Relaxed surfaces of Pd2GeAs (Pmn21)

Miller indices refer to the conventional cell with roughly a = 3.6 Å, b = 5.7 Å, c = 6.3 Å. A slab's termination, or an adsorbate's site, needn't be the most stable one. Unless it was free, the lattice is the bulk crystal's, which may come from another functional.

A (101) slab (8 As, 8 Ge and 16 Pd atoms), relaxed in r2SCAN with the first 12 atoms held:
32
Lattice="5.7622 0 0 0 7.2833 0 0 0 25.8924" pbc="T T F"
Pd 1.362 0.989 11.177
Pd 4.4 4.63 11.177
Pd 4.319 1.575 11.52
Pd 1.443 5.217 11.52
Ge 0.335 3.094 12.407
Ge 5.427 6.735 12.407
As 2.545 1.297 13.485
As 3.217 4.938 13.485
Pd 4.4 2.777 14.35
Pd 1.362 6.418 14.35
Pd 1.443 3.363 14.693
Pd 4.319 7.005 14.693
As 3.332 1.123 7.248
As 2.43 4.765 7.248
Pd 1.487 2.551 8.238
Pd 4.276 6.193 8.238
Pd 4.24 3.31 8.453
Pd 1.523 6.952 8.453
Ge 5.353 1.129 9.06
Ge 0.41 4.771 9.06
As 2.569 3.113 10.388
As 3.193 6.754 10.388
Ge 0.285 1.258 15.526
Ge 5.477 4.899 15.526
As 3.292 3.151 16.853
As 2.47 6.792 16.853
Pd 4.4 0.939 17.518
Pd 1.363 4.58 17.518
Pd 1.39 1.732 17.675
Pd 4.372 5.374 17.675
Ge 5.325 3.165 18.671
Ge 0.437 6.807 18.671

A (001) slab (12 As, 12 Ge and 24 Pd atoms), relaxed in r2SCAN with the first 24 atoms held:
48
Lattice="5.7622 0 0 0 7.3488 0 0 0 32.1376" pbc="T T F"
Pd 4.319 1.837 11.67
Pd 4.319 5.512 11.67
As 2.545 0 12.421
As 2.545 3.674 12.421
Ge 0.335 1.837 13.429
Ge 0.335 5.512 13.429
Pd 4.4 0 14.135
Pd 4.4 3.674 14.135
Pd 1.443 0 14.814
Pd 1.443 3.674 14.814
As 3.217 1.837 15.565
As 3.217 5.512 15.565
Ge 5.427 0 16.573
Ge 5.427 3.674 16.573
Pd 1.362 1.837 17.279
Pd 1.362 5.512 17.279
Pd 4.319 1.837 17.959
Pd 4.319 5.512 17.959
As 2.545 0 18.709
As 2.545 3.674 18.709
Ge 0.335 1.837 19.717
Ge 0.335 5.512 19.717
Pd 4.4 0 20.423
Pd 4.4 3.674 20.423
Ge 0.215 1.838 7.069
Ge 5.141 5.512 7.207
Pd 4.191 0.385 8.169
Pd 4.19 3.29 8.168
Pd 1.161 4.104 8.313
Pd 1.161 6.918 8.312
As 2.244 1.837 8.715
As 3.099 5.512 9.052
Ge 5.449 0.031 10.309
Ge 5.447 3.644 10.309
Pd 1.33 5.512 11.026
Pd 1.367 1.837 11.093
Pd 1.482 3.673 21.031
Pd 1.469 0.002 21.07
As 3.237 1.866 21.796
As 3.229 5.484 21.796
Ge 5.513 0.006 23.077
Ge 0.585 3.682 23.373
Pd 1.691 1.446 23.771
Pd 1.69 5.918 23.776
Pd 4.436 2.216 23.97
Pd 4.436 5.147 23.968
As 3.483 0.007 24.903
As 2.633 3.681 24.996

A (111) slab (8 As, 8 Ge and 16 Pd atoms), relaxed in r2SCAN with the first 14 atoms held:
32
Lattice="6.834 0 0 1.9756 7.0103 0 0 0 25.1354" pbc="T T F"
As 5.028 1.856 10.785
Pd 3.043 0.17 10.972
As 6.584 5.201 11.109
Ge 2.601 6.265 11.231
Pd 4.1 4.265 11.311
Ge 2.177 2.601 11.554
Pd 6.593 2.953 12.437
Pd 5.537 0.076 12.698
As 3.053 0.487 13.564
Pd 3.043 5.811 13.751
As 4.608 3.832 13.888
Ge 7.459 4.896 14.01
Pd 2.124 2.896 14.09
Ge 7.036 1.231 14.333
Pd 2.38 2.536 7.735
As 6.809 3.084 7.925
Ge 2.485 0.252 8.346
As 8.631 6.494 8.35
Pd 4.962 1.289 8.405
Ge 4.154 3.825 8.747
Pd 6.065 5.461 8.664
Pd 1.651 4.349 9.704
Pd 0.632 1.46 9.952
Pd 4.622 1.547 15.143
Pd 5.588 5.763 15.4
As 2.98 6.294 16.346
Pd 7.929 4.576 16.478
Pd 7.103 1.771 16.691
Ge 5.405 3.588 16.684
As 2.778 2.849 16.855
Ge 7.185 6.987 17.161
Pd 2.808 0.538 17.374

A (011) slab (6 As, 6 Ge and 12 Pd atoms), relaxed in r2SCAN with the first 10 atoms held:
24
Lattice="3.6744 0 0 0 8.5293 0 0 0 26.0768" pbc="T T F"
Ge 1.837 7.632 10.44
As 0 1.339 11.388
Ge 0 4.862 12.071
Pd 1.837 3.091 12.19
Pd 0 7.359 12.193
Pd 1.837 5.487 13.799
Pd 0 1.329 13.915
As 1.837 8.005 14.009
Ge 1.837 2.996 14.688
As 0 5.232 15.637
As 0 5.983 7.224
Ge 0 0.928 7.771
Pd 1.837 7.623 8.001
Pd 0 3.491 8.143
Pd 1.837 1.552 9.526
As 1.837 4.076 9.686
Pd 0 5.961 9.72
Ge 0 0.258 16.407
Pd 1.837 6.949 16.378
Pd 0 2.784 16.469
Pd 1.837 0.863 17.929
Pd 0 5.238 18.049
As 1.837 3.351 18.382
Ge 1.837 6.906 18.871
